Relaxed structures: amorphous SiO2/HfO2 with an oxide layer of 50% Sr and 50% Tc

Each slab has the added oxide between SiO2 below and HfO2 above. Learned potentials melted, quenched and relaxed it. DFT then relaxed only its middle, for up to 12 steps.

A slab (Hf24O114Si24Sr4Tc4), relaxed in r2SCAN:
170
Lattice="10.5 0 0 0 10.5 0 0 0 31" pbc="T T F"
O 3.696 0.195 5.396
O 1.957 2.213 5.433
O 0.95 10.071 5.482
O 6.264 9.827 5.596
O 7.103 7.134 5.769
O 8.821 9.131 5.779
Si 2.177 0.62 5.856
O 6.562 4.452 5.864
O 1.336 4.87 5.95
O 9.173 5.46 5.859
O 0.394 7.495 6.11
O 3.919 3.954 6.208
Si 7.304 8.705 6.224
Si 5.102 0.3 6.252
Si 2.313 3.588 6.3
Si 7.601 5.665 6.306
Si 10.387 9.056 6.266
O 5.554 1.892 6.372
Si 0.138 5.901 6.46
Si 5.445 3.518 6.666
O 2.238 0.575 7.464
O 4.855 10.169 7.736
O 2.057 3.175 7.847
O 6.982 8.707 7.837
O 10.259 9.547 7.809
O 7.612 5.646 7.928
O 0.058 5.784 8.075
O 5.776 3.847 8.256
Si 1.889 1.726 8.532
O 4.657 7.613 8.641
Si 5.565 8.991 8.602
O 0.335 1.472 8.928
Si 6.919 4.729 9.06
O 1.846 7.723 9.053
Si 10.296 10.442 9.138
Si 1.156 6.209 9.218
O 2.715 5.579 9.261
Si 3.346 7.111 9.467
O 8.797 0.216 9.821
O 2.847 1.566 9.81
O 8.086 3.873 9.758
O 6.342 5.798 10.13
O 5.925 9.234 10.113
O 0.596 9.743 10.406
O 0.402 5.983 10.628
O 4.518 3.447 10.875
Si 3.906 2.016 10.966
O 3.626 7.37 11.043
O 5.033 0.869 11.146
Si 8.36 3.628 11.331
Si 8.419 0.655 11.353
Si 5.777 10.017 11.495
O 7.876 2.139 11.61
Si 6.872 6.085 11.622
O 9.913 3.823 11.727
O 7.958 7.277 11.747
Si 0.319 9.857 12.005
O 7.284 10.226 12.024
Si 0.244 5.19 12.051
O 7.463 4.679 12.194
O 9.76 0.546 12.257
O 3.075 1.936 12.415
O 5.592 6.464 12.513
Si 4.389 7.593 12.47
O 4.968 9.094 12.531
O 10.195 8.507 12.671
Sr 3.836 4.538 12.76
O 1.579 5.029 12.869
O 1.641 10.211 12.872
O 9.83 6.087 13.086
Si 8.936 7.465 13.051
Si 2.423 0.991 13.545
O 3.521 7.138 13.69
Sr 1.37 7.151 14.321
O 1.466 2.023 14.368
O 3.501 0.292 14.518
O 8.257 7.692 14.45
O 4.673 3.934 15.065
O 5.489 9.369 15.208
Hf 0.312 2.562 15.824
O 10.082 4.566 15.834
O 2.762 8.729 16.015
O 2.454 5.271 16.053
Tc 4.083 9.804 16.082
O 8.946 1.808 16.412
Tc 4.07 4.816 16.39
O 0.565 0.623 16.477
O 10.478 7.296 16.455
Sr 6.907 7.818 16.461
O 5.026 6.202 16.625
O 8.681 9.531 16.842
O 3.644 0.918 16.913
Tc 9.933 5.813 17.071
Tc 9.323 0.433 17.512
O 1.2 2.883 17.512
O 8.299 5.935 17.549
O 4.752 9.27 17.666
O 4.173 3.8 17.778
Hf 2.027 1.01 18.001
O 0.409 5.42 18.393
O 0.187 10.464 18.707
O 8.308 0.846 18.816
O 9.477 3.334 19.326
O 2.682 10.124 19.32
O 5.864 7.485 19.496
O 2.504 2.211 19.582
O 5.918 2.335 19.643
O 2.626 4.785 19.747
O 6.104 4.812 19.671
O 2.707 7.612 19.731
O 9.852 7.88 19.668
Hf 0.885 3.662 19.928
Hf 4.379 3.779 20
Hf 1.095 8.805 19.958
Hf 4.596 8.95 19.958
Hf 7.671 3.507 20.073
O 6.368 10.021 20.337
O 8.077 5.217 21.084
O 0.616 5.263 21.118
Hf 6.158 6.396 21.088
Hf 5.795 1.137 21.249
Hf 2.618 6.246 21.205
Hf 9.548 6.617 21.23
Hf 2.41 1.014 21.281
O 0.86 10.273 21.282
Sr 8.888 10.328 21.266
O 4.408 5.225 21.44
O 4.124 10.436 21.392
O 7.66 2.233 21.615
O 0.996 2.57 21.621
O 4.202 2.507 21.65
O 0.919 7.688 21.709
O 4.417 7.733 21.66
O 7.86 7.752 21.723
O 2.559 1.257 23.341
O 6.064 1.257 23.342
O 9.562 1.256 23.343
O 2.567 6.507 23.342
O 6.069 6.507 23.338
O 9.564 6.506 23.34
O 2.568 3.784 23.542
O 6.07 3.785 23.539
O 9.567 3.785 23.54
O 2.567 9.036 23.536
O 6.065 9.035 23.533
O 9.567 9.034 23.536
Hf 0.816 2.673 23.827
Hf 4.319 2.674 23.826
Hf 7.817 2.672 23.828
Hf 0.817 7.923 23.823
Hf 4.316 7.923 23.821
Hf 7.816 7.923 23.821
Hf 2.565 0.01 24.926
Hf 6.065 0.007 24.925
Hf 9.565 0.009 24.926
Hf 2.568 5.258 24.928
Hf 6.07 5.262 24.926
Hf 9.567 5.258 24.928
O 0.814 1.304 25.3
O 4.313 1.305 25.298
O 7.815 1.305 25.303
O 0.818 6.554 25.296
O 4.319 6.555 25.295
O 7.816 6.558 25.299
O 0.816 9.363 25.348
O 4.316 9.363 25.349
O 7.814 9.364 25.345
O 0.816 4.112 25.356
O 4.32 4.115 25.352
O 7.818 4.115 25.353

A slab (Hf24O114Si24Sr4Tc4), relaxed in r2SCAN:
170
Lattice="10.5 0 0 0 10.5 0 0 0 31" pbc="T T F"
O 8.274 3.358 5.383
O 6.327 1.685 5.465
O 5.627 4.313 5.699
O 10.084 5.055 5.793
O 4.597 10.316 5.825
O 1.891 0.118 5.924
Si 6.782 3.162 5.955
O 0.167 2.249 6.098
Si 9.652 3.538 6.239
O 1.067 7.062 6.245
O 9.786 10.264 6.224
O 9.02 7.674 6.265
O 7.184 9.766 6.327
Si 5.993 0.391 6.393
O 3.303 5.57 6.54
O 3.271 8.268 6.465
Si 3.222 9.884 6.545
Si 0.534 0.724 6.627
Si 10.114 6.482 6.603
Si 8.67 9.215 6.755
Si 4.653 4.762 6.965
Si 2.508 6.942 6.957
O 6.888 3.154 7.584
O 4.352 3.371 7.801
O 9.363 3.619 7.823
O 5.704 0.952 7.916
O 5.41 5.811 7.93
O 3.261 10.345 8.097
O 9.987 6.098 8.195
O 0.81 0.624 8.257
Si 5.638 2.513 8.39
O 8.748 9.251 8.377
O 2.224 7.022 8.55
Si 9.175 4.836 8.861
O 6.569 7.898 8.875
Si 2.168 0.381 9.146
O 7.698 5.417 9.125
Si 6.348 6.304 9.13
O 2.716 1.899 9.482
Si 7.634 8.937 9.528
O 2.882 4.63 9.85
O 5.892 2.692 9.963
Si 2.535 6.25 9.962
O 6.792 10.226 10.1
O 9.767 4.655 10.37
O 1.784 9.982 10.436
Si 2.703 3.132 10.526
O 5.757 5.901 10.563
O 3.646 7.247 10.618
O 8.267 8.227 10.815
O 4.106 0.117 10.978
O 1.297 6.227 10.97
Si 5.669 10.341 11.259
O 1.349 2.908 11.367
Si 5.501 2.717 11.541
O 3.912 2.913 11.598
Si 10.478 5.52 11.556
Si 2.724 10.146 11.761
O 5.589 8.835 11.921
Si 4.274 7.808 12.01
O 6.063 1.239 12.114
Si 6.018 5.626 12.128
O 9.779 6.799 12.229
O 6.112 4.005 12.338
Si 8.384 7.592 12.299
Si 0.94 1.964 12.647
O 7.391 6.297 12.61
O 3.091 8.785 12.587
O 2.101 0.74 12.748
O 10.012 1.342 12.684
O 4.833 6.524 12.843
O 0.162 4.566 12.87
O 2.853 5.029 13.443
O 8.34 8.559 13.54
Sr 8.208 0.462 13.891
O 1.343 2.786 14.039
Tc 1.448 4.756 14.279
O 0.822 6.318 14.612
O 4.723 2.803 14.995
Sr 8.878 6.688 15.342
O 6.184 10.165 15.592
O 9.171 1.526 15.745
O 7.035 3.786 15.842
Sr 1.168 1.303 15.913
O 1.921 4.334 15.97
O 4.167 8.322 16.228
O 9.658 4.588 16.297
O 9.124 9.136 16.281
O 6.789 7.547 16.444
O 1.312 9.344 16.381
Tc 5.37 3.33 16.474
Tc 5.732 8.879 16.615
Hf 8.652 2.892 16.945
O 4.781 4.879 16.861
O 0.047 7.176 17.373
Tc 10.436 9.026 17.375
O 4.197 2.349 17.527
O 0.214 2.655 17.608
O 6.714 2.29 17.667
Hf 0.675 4.62 17.669
O 10.37 0.129 18.143
O 5.618 9.339 18.297
Sr 3.527 7.268 18.687
O 9.657 5.141 18.963
O 1.678 5.867 18.998
O 9.243 8.464 19.096
O 1.465 8.564 19.112
O 8.809 2.59 19.219
O 1.89 3.419 19.17
Hf 0.354 1.886 19.563
Hf 3.721 2.278 19.561
Hf 0.072 6.975 19.644
O 2.209 0.846 19.655
Hf 6.812 2.018 19.721
O 5.388 3.701 19.714
O 5.499 7.257 19.98
O 7.423 0.121 20.083
O 5.051 0.886 20.069
Hf 5.643 9.237 20.559
O 10.464 0.346 20.822
Hf 8.967 4.355 20.791
Hf 8.909 9.532 20.808
Hf 1.778 9.68 20.758
Hf 1.969 4.655 20.885
Hf 5.554 5.371 20.903
O 7.514 5.638 20.873
O 3.555 5.801 20.929
O 3.651 8.925 21.019
O 0.224 3.069 21.212
O 0.168 5.668 21.206
O 7.413 2.976 21.346
O 3.37 3.073 21.335
O 0.193 8.319 21.304
O 7.286 8.436 21.386
O 1.954 4.314 22.938
O 5.455 4.318 22.94
O 8.947 4.319 22.94
O 1.954 9.563 22.934
O 5.455 9.567 22.935
O 8.945 9.567 22.935
O 1.957 1.788 23.129
O 5.459 1.79 23.135
O 8.957 1.791 23.133
O 1.956 7.037 23.131
O 5.457 7.039 23.135
O 8.955 7.04 23.133
Hf 0.207 2.903 23.421
Hf 3.707 2.903 23.42
Hf 7.207 2.908 23.424
Hf 0.207 8.152 23.417
Hf 3.708 8.152 23.418
Hf 7.206 8.157 23.421
Hf 1.957 0.316 24.517
Hf 5.458 0.317 24.52
Hf 8.956 0.318 24.519
Hf 1.957 5.566 24.521
Hf 5.457 5.568 24.525
Hf 8.955 5.569 24.524
O 0.208 1.463 24.946
O 3.706 1.463 24.947
O 7.208 1.465 24.947
O 0.205 4.273 24.892
O 3.707 4.272 24.894
O 7.204 4.274 24.902
O 0.207 6.715 24.947
O 3.706 6.715 24.948
O 7.208 6.716 24.949
O 0.204 9.522 24.886
O 3.706 9.522 24.889
O 7.205 9.524 24.897

A slab (Hf24O114Si24Sr4Tc4), relaxed in r2SCAN:
170
Lattice="10.5 0 0 0 10.5 0 0 0 31" pbc="T T F"
O 10.432 10.447 5.161
O 2.629 0.649 5.262
O 0.204 5.222 5.26
O 7.85 9.579 5.285
O 0.784 2.546 5.44
O 2.8 4.302 5.379
O 5.471 4.987 5.491
O 8.093 5.905 5.45
O 6.049 7.687 5.644
O 9.876 7.841 5.613
Si 1.084 0.961 5.743
O 5.212 10.276 5.658
Si 1.238 4.073 5.841
Si 9.383 9.387 5.854
O 4.524 2.376 5.975
Si 6.55 6.152 5.957
Si 9.622 6.257 5.96
Si 6.425 9.243 6.042
Si 4.026 0.804 6.131
Si 4.257 4.004 6.074
O 1.032 0.646 7.331
O 1.184 4.244 7.452
O 9.28 9.691 7.46
O 4.113 4.438 7.632
O 6.723 6.075 7.552
O 9.85 6.064 7.579
O 6.734 9.429 7.645
O 3.598 0.367 7.664
O 8.012 3.742 7.969
Si 8.024 10.09 8.408
Si 2.177 0.593 8.453
O 7.815 1.216 8.498
Si 0.467 5.274 8.473
O 5.628 2.714 8.778
Si 7.303 2.7 8.922
Si 4.756 4.036 9.046
Si 6.355 6.472 9.03
O 2.136 1.984 9.235
O 1.582 6.251 9.172
O 5.3 7.692 9.338
O 1.88 9.926 9.536
O 10.451 4.361 9.742
O 5.651 5.186 9.711
O 7.704 6.75 9.869
O 8.056 9.508 9.891
O 3.611 3.843 10.181
O 7.608 3.082 10.539
Si 2.779 2.546 10.569
Si 1.876 6.652 10.722
Si 4.778 7.856 10.868
Si 1.151 9.546 10.938
O 3.428 6.972 11.054
O 1.016 7.961 11.055
O 10.198 10.151 11.155
Si 0.449 4.16 11.267
O 4.489 9.408 11.276
O 3.684 1.487 11.392
Si 8.67 9.624 11.389
Si 7.55 6.92 11.469
O 1.565 2.973 11.582
O 1.259 5.498 11.703
O 6.01 7.377 11.838
Si 8.063 3.842 11.87
O 8.583 8.059 11.966
O 7.785 5.441 12.097
Si 3.65 10.498 12.125
O 9.675 3.716 12.152
O 2.08 10.098 12.156
O 7.951 0.107 12.373
O 7.305 3.183 13.188
O 4.717 4.148 13.34
O 4.17 0.32 13.595
Sr 3.078 2.585 13.839
Sr 6.517 0.164 14.048
Si 6.029 3.725 14.056
O 8.717 6.899 14.627
O 2.016 4.792 14.936
O 1.383 8.72 14.9
O 6.665 5.013 15.02
O 5.704 2.521 15.123
O 1.374 1 15.286
O 9.373 4.329 15.374
O 3.993 8.153 15.415
Tc 8.261 5.611 15.576
Tc 1.28 9.941 16.024
O 7.45 0.645 16.303
O 6.525 8.145 16.343
Sr 9.504 2.035 16.42
Tc 1.684 4.942 16.588
O 0.447 6.074 16.798
Tc 4.924 8.54 16.753
O 10.215 9.898 16.756
Hf 6.039 1.875 17.011
O 5.006 10.265 17.038
O 1.343 3.267 17.069
O 8.225 6.193 17.237
O 2.498 9.748 17.292
O 7.524 3.105 17.445
O 3.134 5.584 17.363
O 4.104 2.464 17.65
O 4.398 7.687 18.2
Sr 8.188 9.897 18.265
O 9.328 1.497 18.901
O 1.477 1.144 19.041
O 6.548 1.225 19.036
Hf 2.751 2.857 18.968
O 1.504 4.716 19.134
O 9.282 4.485 19.224
O 7.154 7.952 19.178
O 6.707 4.779 19.263
Hf 8.1 6.18 19.33
O 1.909 8.121 19.318
Hf 7.948 2.913 19.445
Hf 2.915 6.241 19.444
Hf 2.767 10.096 19.451
O 3.851 4.324 19.913
O 3.719 1.43 20.147
O 4.574 9.614 20.155
O 9.821 9.722 20.306
Hf 0.054 1.178 20.535
O 9.734 6.627 20.465
O 4.504 6.633 20.613
Hf 5.85 8.147 20.649
Hf 5.563 1.036 20.748
Hf 0.208 4.535 20.69
Hf 0.457 8.173 20.734
Hf 5.531 4.766 20.837
O 6.413 2.885 20.994
O 9.426 2.8 21.056
O 1.513 2.885 21.129
O 1.7 6.304 21.155
O 1.735 9.938 21.198
O 6.863 9.969 21.239
O 7.069 6.356 21.295
O 5.645 8.167 22.712
O 0.39 4.737 22.813
O 0.399 8.106 22.844
O 0.355 0.997 22.858
O 5.608 4.845 22.86
O 2.916 8.15 22.941
O 5.728 1.185 22.998
O 2.993 4.688 23
O 2.933 1.032 23.086
Hf 2.093 2.896 23.228
Hf 1.887 6.351 23.246
Hf 6.92 9.845 23.234
O 8.188 4.389 23.29
Hf 1.805 9.847 23.311
Hf 7.129 6.215 23.417
O 8.164 8.241 23.461
O 8.239 0.756 23.886
Hf 7.04 2.694 24.376
Hf 4.403 8.123 24.355
Hf 9.767 4.574 24.474
Hf 4.523 4.824 24.509
Hf 9.825 7.916 24.512
Hf 4.455 0.937 24.608
Hf 10 1.237 24.607
O 3.679 2.901 24.678
O 0.764 2.9 24.753
O 0.573 6.326 24.816
O 3.26 6.441 24.845
O 5.752 6.653 24.791
O 5.698 9.66 24.804
O 8.633 6.266 24.935
O 3.149 9.783 24.917
O 0.171 9.811 24.96
O 8.851 2.846 25.316
O 6.211 4.179 25.295
O 5.981 1.627 25.616

A slab (Hf24O114Si24Sr4Tc4), relaxed in r2SCAN:
170
Lattice="10.5 0 0 0 10.5 0 0 0 31" pbc="T T F"
O 8.019 7.15 5.367
O 6.321 9.27 5.473
O 5.318 6.712 5.619
O 8.17 0.663 5.822
O 4.869 4.063 5.76
Si 6.573 7.713 5.945
O 5.598 1.404 5.994
O 0.346 6.641 6.014
O 3.066 2.214 6.172
Si 6.651 0.181 6.259
O 2.818 5.676 6.266
O 0.367 1.914 6.41
Si 4.449 5.534 6.36
Si 9.285 6.987 6.406
Si 4.62 2.615 6.492
O 8.524 3.012 6.592
Si 9.27 1.555 6.688
O 1.88 10.378 6.738
Si 1.857 1.486 6.969
Si 1.638 6.504 7.016
O 9.398 8.479 7.058
O 8.886 5.684 7.288
O 2.342 7.92 7.336
O 6.735 7.722 7.565
Si 8.494 4.187 7.704
O 6.513 10.289 7.857
O 9.37 0.597 8.011
O 4.791 5.529 7.955
Si 1.972 9.331 7.971
O 4.869 2.918 8.094
Si 9.541 9.507 8.314
O 7.057 4.287 8.405
O 1.124 5.967 8.483
O 2.27 1.735 8.557
O 9.59 3.572 8.732
Si 5.484 4.293 8.749
Si 6.81 8.898 8.675
O 0.569 9.319 8.807
O 3.149 9.835 8.963
O 8.33 9.053 9.346
O 5.642 8.457 9.723
Si 2.536 0.677 9.77
O 3.396 6.514 9.893
Si 1.788 6.218 9.984
Si 10.12 4.135 10.216
O 5.246 4.148 10.313
O 1.028 0.595 10.416
O 1.132 4.816 10.581
Si 4.639 7.445 10.569
O 9.016 5.18 10.718
O 1.325 7.527 10.898
O 3.428 0.888 11.107
O 10.122 2.773 11.085
O 5.6 6.438 11.335
Si 0.231 1.375 11.595
O 3.816 8.35 11.62
Si 5.443 4.866 11.794
Sr 9.645 8.617 12.009
O 9.533 0.559 12.223
Si 2.332 8.055 12.216
O 6.989 4.498 12.3
Si 8.464 5.373 12.313
Si 2.649 0.591 12.536
O 8.307 6.911 12.569
O 1.904 9.619 12.588
O 1.448 1.706 12.675
O 4.263 4.501 12.769
Sr 8.198 2.438 13.15
O 9.44 4.462 13.214
O 2.039 7.009 13.331
Sr 1.917 4.64 13.605
O 3.685 0.821 13.733
O 7.062 10.458 13.739
O 9.315 9.027 14.552
Tc 8.09 10.094 15.05
O 7.181 3.435 15.215
Si 3.765 1.012 15.332
O 8.775 1.094 15.487
O 8.257 6.448 15.486
O 4.726 2.399 15.566
O 2.333 1.405 15.948
O 4.644 10.371 15.963
O 1.879 4.037 16.09
Tc 6.024 3.251 16.419
O 7.169 9.406 16.373
O 4.346 7.377 16.704
O 1.667 7.696 16.727
Si 1.828 2.674 16.927
O 5.354 4.729 16.851
O 0.44 10.096 17.004
Tc 8.27 6.207 17.129
Hf 5.218 8.891 17.218
O 8.008 4.541 17.393
O 0.449 2.315 17.747
Sr 3.066 5.627 17.684
O 9.804 6.777 17.745
Tc 1.563 9.062 17.702
O 6.522 2.291 17.788
O 6.936 7.189 17.763
O 3.178 9.655 17.878
O 3.013 2.743 18.082
O 5.485 8.92 19.243
O 1.029 8.463 19.297
O 8.484 0.557 19.522
Hf 10.29 1.71 19.545
O 1.506 0.466 19.574
O 1.257 5.793 19.561
O 5.133 6.056 19.578
O 8.335 5.873 19.718
O 8.518 8.354 19.717
O 4.959 1.084 19.8
Hf 6.921 1.842 19.942
Hf 3.033 1.888 19.899
Hf 6.692 7.353 19.945
Hf 10.109 7.003 19.969
O 8.786 2.999 20.159
O 1.118 2.884 20.516
O 3.477 3.664 20.683
O 6.43 3.556 20.887
O 3.264 8.787 21.08
Hf 4.917 9.861 21.085
Hf 8.247 4.598 21.209
Hf 1.632 4.723 21.152
Hf 4.896 4.978 21.172
Hf 1.512 9.69 21.218
Hf 8.547 9.752 21.178
O 10.325 8.459 21.459
O 6.638 8.715 21.462
O 10.201 0.597 21.552
O 6.854 0.745 21.611
O 10.16 5.617 21.598
O 3.144 0.748 21.673
O 3.179 5.933 21.746
O 6.718 6.009 21.693
O 1.458 4.755 23.316
O 4.954 4.757 23.319
O 8.463 4.759 23.318
O 1.454 10.006 23.311
O 4.964 10.007 23.312
O 8.458 10.009 23.311
O 1.462 2.034 23.499
O 4.957 2.035 23.505
O 8.46 2.034 23.505
O 1.459 7.281 23.509
O 4.959 7.283 23.507
O 8.457 7.284 23.507
Hf 3.208 0.917 23.79
Hf 6.708 0.918 23.793
Hf 10.21 0.915 23.791
Hf 3.208 6.164 23.801
Hf 6.707 6.167 23.798
Hf 10.208 6.165 23.801
Hf 1.461 3.499 24.897
Hf 4.958 3.5 24.9
Hf 8.461 3.5 24.898
Hf 1.458 8.75 24.896
Hf 4.96 8.752 24.895
Hf 8.458 8.755 24.896
O 3.208 2.347 25.325
O 6.708 2.353 25.321
O 10.212 2.35 25.318
O 3.204 4.79 25.275
O 6.709 4.793 25.269
O 10.213 4.793 25.276
O 3.211 7.601 25.327
O 6.707 7.604 25.325
O 10.207 7.603 25.324
O 3.206 10.041 25.258
O 6.71 10.046 25.267
O 10.208 10.044 25.266

A slab (Hf24O114Si24Sr4Tc4), relaxed in r2SCAN:
170
Lattice="10.5 0 0 0 10.5 0 0 0 31" pbc="T T F"
O 5.676 0.878 5.323
O 5.989 3.707 5.455
O 4.788 8.552 5.539
O 7.83 5.786 5.731
O 5.156 6.067 6.086
Si 5.198 10.013 6.142
Si 5.959 2.256 6.205
Si 6.423 5.077 6.231
O -0.001 6.681 6.178
O 2.629 6.923 6.218
Si 4.192 7.309 6.445
O 2.158 2.069 6.6
O 1.403 4.589 6.595
Si 8.938 6.659 6.585
O 8.448 8.192 6.579
O 8.978 0.225 6.813
O 7.445 2.252 6.829
O 3.774 10.405 6.811
Si 1.363 6.176 6.918
O 10.113 2.678 7.121
O 6.44 9.789 7.163
O 4.737 2.256 7.305
Si 1.163 3.161 7.281
Si 3.377 1.341 7.395
Si 8.837 1.728 7.426
Si 8.029 9.513 7.371
O 6.666 4.734 7.825
O 4.245 7.67 8.043
O 8.926 6.031 8.096
O 1.363 6.406 8.546
O 6.693 7.176 8.666
O 1.645 3.34 8.837
Si 7.486 5.762 8.779
O 2.813 1.052 8.893
O 8.643 1.626 9.033
O 8.263 9.516 8.982
Si 5.213 7.354 9.283
Si 2.736 2.474 9.746
O 4.103 3.324 9.803
Si 8.093 0.317 9.925
O 4.834 5.941 9.973
Si 1.28 7.139 10.076
O 0.187 8.399 10.148
O 5.379 8.683 10.119
O 7.853 5.21 10.239
O 6.567 0.484 10.519
O 2.695 7.91 10.548
Sr 10.179 4.057 10.847
Si 4.496 4.562 10.827
O 0.897 6.029 11.148
O 9.08 10.462 11.126
O 2.146 2.274 11.206
Si 5.647 9.811 11.215
Si 10.343 9.457 11.341
O 1.084 10.49 11.509
O 5.895 4.161 11.57
O 4.087 10.015 11.733
Si 7.224 5.062 11.786
O 3.34 4.716 11.858
Si 3.3 8.561 11.925
Si 1.262 1.419 12.264
O 6.841 6.544 12.3
O 6.485 9.167 12.437
O 10.463 2.295 12.535
O 8.377 4.328 12.577
O 4.424 7.541 12.58
O 10.081 8.737 12.763
Si 6.011 7.712 13.072
O 2.167 8.478 13.079
Sr 2.368 5.865 13.516
O 2.048 1.163 13.672
Si 0.706 8.397 13.898
Sr 9.056 2.913 14.339
O 0.575 6.99 14.565
O 6.16 7.711 14.637
O 0.786 9.646 14.954
Si 1.515 0.59 15.094
O 3.992 5.048 15.287
O 0.33 1.504 15.732
O 6.543 3.883 15.85
O 2.769 0.486 16.113
O 9.814 4.481 16.197
O 8.221 1.565 16.291
Tc 5.243 4.903 16.403
Sr 6.649 8.672 16.616
O 8.542 6.835 16.777
O 5.733 6.408 16.904
O 5.36 1.52 17.246
O 2.065 3.947 17.283
Hf 9.735 0.842 17.373
Tc 9.502 5.62 17.444
Hf 7.069 2.478 17.628
O 0.525 6.283 17.699
O 8.742 9.656 17.724
Hf 3.687 0.707 17.8
O 4.69 4.171 17.84
O 8.046 4.299 18.028
O 4.591 9.484 18.122
O 1.236 1.647 18.197
O 1.121 8.788 18.526
O 8.613 1.68 18.807
Tc 1.649 3.299 18.77
O 0.067 3.863 19.066
O 3.4 2.268 19.277
O 9.226 5.946 19.45
O 6.394 2.891 19.628
O 6.855 8.289 19.636
O 10.258 0.208 19.707
O 2.697 4.689 19.746
Hf 8.18 9.736 19.666
O 6.4 0.287 19.766
O 2.643 10.317 19.793
O 6.098 5.371 19.92
Hf 5.061 9.068 20.002
Hf 4.668 4.016 20.069
Hf 7.793 4.526 20.072
Tc 0.992 9.322 20.108
O 3.857 7.581 20.327
O 9.665 8.528 20.553
O 1.244 2.439 20.905
Hf 2.953 1.307 21.247
Hf 2.828 6.231 21.248
O 1.367 7.912 21.154
Hf 6.52 1.576 21.265
Hf 9.924 1.604 21.305
O 8.297 2.799 21.316
Hf 9.904 6.601 21.273
O 4.66 2.494 21.482
O 8.243 0.214 21.62
O 4.614 10.394 21.642
O 0.97 5.433 21.707
O 1.128 0.036 21.763
O 4.351 5.117 21.759
O 8.342 5.487 21.768
O 2.885 1.276 23.375
O 6.385 1.28 23.376
O 9.877 1.281 23.376
O 2.886 6.526 23.375
O 6.383 6.529 23.374
O 9.877 6.53 23.375
O 2.889 4 23.567
O 6.39 4.003 23.572
O 9.889 4.004 23.572
O 2.89 9.251 23.568
O 6.39 9.253 23.572
O 9.888 9.255 23.572
Hf 1.139 5.116 23.859
Hf 4.639 5.117 23.859
Hf 8.138 5.12 23.862
Hf 1.14 10.366 23.859
Hf 4.64 10.367 23.86
Hf 8.138 10.37 23.863
Hf 2.889 2.531 24.959
Hf 6.389 2.532 24.962
Hf 9.888 2.534 24.961
Hf 2.89 7.78 24.957
Hf 6.389 7.78 24.961
Hf 9.888 7.783 24.96
O 1.136 1.238 25.329
O 4.64 1.237 25.331
O 8.134 1.241 25.336
O 1.136 6.487 25.327
O 4.639 6.486 25.33
O 8.134 6.49 25.334
O 1.142 3.679 25.385
O 4.637 3.679 25.386
O 8.14 3.682 25.387
O 1.142 8.928 25.385
O 4.639 8.928 25.386
O 8.14 8.931 25.388
